Crystal record: RbMg4Sb3 (R-3m)

RbMg4Sb3 was modelled from KMg4Sb3 (R-3m; itself a constructed crystal) by replacing K by Rb.

How was it computed?
The geometry is from r2SCAN (VASP, 450 eV cutoff) under symmetry constraints. Single-point runs followed with G0W0@HSE06 (VASP).

Computing times, on virtual CPUs of a shared Intel Xeon server
Method | k-points | One run
r2SCAN (VASP) | 6×6×6 | 3 min on 1 CPU
r2SCAN+D4 (VASP) | 6×6×6 | 2.3 min on 2 CPUs
HSE06 (VASP) | 4×4×4 | 4.2 min on 6 CPUs
DD-RSH-CAM (VASP) | 4×4×4 | 4.5 min on 6 CPUs
G0W0@HSE06 (VASP) | 2×2×2 | 10 min on 16 CPUs
evGW0@r2SCAN (VASP) | 2×2×2 | 6.6 min on 8 CPUs
One run is the wall time to compute the 8-atom cell from scratch, at fixed geometry with those k-points, plus any analysis of its bands, orbitals and charges, which differs between methods. One run of DD-RSH-CAM (VASP) leaves out the run for its permittivity.

The G0W0@HSE06 gap is rough, as its basis and k-mesh aren't fully converged. Spin-orbit coupling is left out of the properties listed below, though the crystal holds Sb. For the thermal conductivity, force constants were fitted to randomly displaced supercells, with k-meshes of their own, for the phonons' Boltzmann equation with three-phonon, four-phonon and isotope scattering. The crystal is perfect, ordered and at its 0 K volume, and conduction and scattering by electrons are left out. With r2SCAN or PBEsol, half of about 90 measured crystals came within a fifth and nine in ten within a factor of 2, not counting the softest and most anharmonic, for which no value is given. Heat that tunnels between modes is added, by Wigner's formula. Where no program gave Born charges under r2SCAN, PBEsol's were used, which in eleven tests changed a value by up to 4%. A learned potential lacks long-range dipole forces, and is typically 10 to 25% from DFT.

Where are the atoms?
The crystal is trigonal (R-3m). Its primitive cell in extended XYZ format, in Å:
8
Lattice="-4.7394 0 0 2.3697 -4.1045 0 2.3697 1.3682 12.9592" pbc="T T T"
Mg 0 0 7.657
Mg 0 -2.736 5.302
Mg -2.37 -1.368 3.234
Mg 2.37 -1.368 9.725
Rb 0 0 0
Sb 2.37 -1.368 6.48
Sb 0 0 10.398
Sb 0 -2.736 2.561

What does the calculation predict?
Property | Method and value
Band gap (eV) | r2SCAN gives 0.96, G0W0@HSE06 gives 1.55
Formation energy (eV/atom) | r2SCAN gives −0.593
Volume per atom (Å³) | r2SCAN gives 31.51
Mean lattice thermal conductivity at 300 K (W/(m K)) | r2SCAN gives 2.38

In r2SCAN the gap is indirect; the valence edge is mainly Sb p. The self-consistent evGW0@r2SCAN in the program VASP gives a band gap of 1.49 eV. PBEsol in the program VASP disagrees on the band gap, giving 0.57 eV.

What is known of its stability?
At 0 K, r2SCAN finds no imaginary vibration at the zone centre.